Relaxed crystal structures

CoRh3O6 (R3), relaxed in r2SCAN:
{"group": "R3", "cell": {"a": 5.046, "c": 13.647}, "sites": [["Co", "3a", 0, 0, 0.348], ["Rh", "3a", 0, 0, 0.1516], ["Rh", "3a", 0, 0, 0.6515], ["Rh", "3a", 0, 0, 0.8501], ["O", "9b", 0.2971, 0.0076, 0.2535], ["O", "9b", 0.6996, 0.0164, 0.748]]}

Rh3IrO6 (R3), relaxed in r2SCAN:
{"group": "R3", "cell": {"a": 5.163, "c": 13.898}, "sites": [["Ir", "3a", 0, 0, 0.349], ["Rh", "3a", 0, 0, 0.1498], ["Rh", "3a", 0, 0, 0.651], ["Rh", "3a", 0, 0, 0.8493], ["O", "9b", 0.2979, -0.0011, 0.2505], ["O", "9b", 0.7002, 0.0013, 0.7495]]}

Pd3TeO6 (R-3), relaxed in r2SCAN:
{"group": "R-3", "cell": {"a": 6.907, "c": 8.596}, "sites": [["Te", "3a", 0, 0, 0], ["Pd", "9e", 0.5, 0, 0], ["O", "18f", 0.2176, 0.2598, 0.1173]]}

Pt3WO6 (R-3), relaxed in r2SCAN:
{"group": "R-3", "cell": {"a": 6.948, "c": 8.424}, "sites": [["W", "3a", 0, 0, 0], ["Pt", "9e", 0.5, 0, 0], ["O", "18f", 0.2228, 0.2595, 0.1147]]}

CrRh3O6 (R3), relaxed in r2SCAN:
{"group": "R3", "cell": {"a": 5.09, "c": 13.856}, "sites": [["Cr", "3a", 0, 0, 0.348], ["Rh", "3a", 0, 0, 0.1518], ["Rh", "3a", 0, 0, 0.6488], ["Rh", "3a", 0, 0, 0.8457], ["O", "9b", 0.3028, 0.0081, 0.2502], ["O", "9b", 0.6986, 0.0096, 0.7473]]}

Co3IrO6 (R3), relaxed in r2SCAN:
{"group": "R3", "cell": {"a": 4.882, "c": 13.198}, "sites": [["Ir", "3a", 0, 0, 0.348], ["Co", "3a", 0, 0, 0.1496], ["Co", "3a", 0, 0, 0.6503], ["Co", "3a", 0, 0, 0.8459], ["O", "9b", 0.3062, -0.0078, 0.246], ["O", "9b", 0.697, -0.0161, 0.7504]]}

CrRh3O6 (Pc), relaxed in r2SCAN:
{"group": "Pn", "cell": {"a": 5.14, "b": 5.346, "c": 7.253, "beta": 90.08}, "sites": [["Cr", "2a", 0.75, 0.779, 0.106], ["Rh", "2a", 0.7512, 0.2127, 0.8935], ["Rh", "2a", 0.2515, 0.7218, 0.8928], ["Rh", "2a", 0.2515, 0.2845, 0.1028], ["O", "2a", 0.6132, 0.8546, 0.8484], ["O", "2a", 0.6068, 0.1303, 0.1492], ["O", "2a", 0.4023, 0.6421, 0.1491], ["O", "2a", 0.3909, 0.3606, 0.8426], ["O", "2a", 0.0507, 0.0004, 0.0031], ["O", "2a", 0.9458, 0.5062, 0.0006]]}

CrRh3O6 (R-3), relaxed in r2SCAN:
{"group": "R-3", "cell": {"a": 5.101, "c": 27.59}, "sites": [["Cr", "6c", 0, 0, 0.325], ["Rh", "6c", 0, 0, 0.0753], ["Rh", "6c", 0, 0, 0.1748], ["Rh", "6c", 0, 0, 0.4226], ["O", "18f", 0.6982, -0.0021, 0.1244], ["O", "18f", 0.2998, -0.0055, 0.3731]]}

CrRh3O6 (Pc), relaxed in r2SCAN:
{"group": "Pc", "cell": {"a": 7.48, "b": 5.091, "c": 5.469, "beta": 95.69}, "sites": [["Cr", "2a", 0, 0.2488, 0], ["Rh", "2a", 0.193, 0.2524, 0.6057], ["Rh", "2a", 0.5001, 0.2492, 0.9994], ["Rh", "2a", 0.7002, 0.2522, 0.6074], ["O", "2a", 0.0896, 0.0531, 0.2952], ["O", "2a", 0.247, 0.3933, 0.9566], ["O", "2a", 0.4478, 0.1003, 0.651], ["O", "2a", 0.599, 0.4491, 0.3028], ["O", "2a", 0.7556, 0.1038, 0.957], ["O", "2a", 0.9501, 0.4142, 0.6566]]}
